Relaxed surfaces of Ge3Co18Au20 (I4/mmm)

Miller indices refer to the conventional cell with roughly a = 2.9 Å, c = 144.2 Å. A slab's termination, or an adsorbate's site, needn't be the most stable one. Unless it was free, the lattice is the bulk crystal's, which may come from another functional.

A (001) slab (20 Au, 18 Co and 3 Ge atoms, net moment 33 μB), relaxed in r2SCAN with the first 34 atoms held:
41
Lattice="2.8568 0 0 0 2.8568 0 0 0 84.8138" pbc="T T F"
Co 0 0 12.698
Co 1.428 1.428 14.064
Co 0 0 15.43
Co 1.428 1.428 16.811
Co 0 0 18.135
Co 1.428 1.428 19.56
Ge 0 0 20.965
Co 1.428 1.428 22.371
Co 0 0 23.795
Co 1.428 1.428 25.12
Co 0 0 26.5
Co 1.428 1.428 27.867
Co 0 0 29.232
Co 1.428 1.428 30.617
Co 0 0 31.938
Co 1.428 1.428 33.334
Ge 0 0 34.82
Au 1.428 1.428 37.078
Au 0 0 39.246
Au 1.428 1.428 41.376
Au 0 0 43.512
Au 1.428 1.428 45.647
Au 0 0 47.782
Au 1.428 1.428 49.917
Au 0 0 52.051
Au 1.428 1.428 54.188
Au 0 0 56.323
Au 1.428 1.428 58.459
Au 0 0 60.593
Au 1.428 1.428 62.73
Au 0 0 64.865
Au 1.428 1.428 67
Au 0 0 69.135
Au 1.428 1.428 71.27
Ge 0 0 7.007
Co 1.428 1.428 8.668
Co 0 0 9.945
Co 1.428 1.428 11.325
Au 0 0 73.404
Au 1.428 1.428 75.532
Au 0 0 77.635
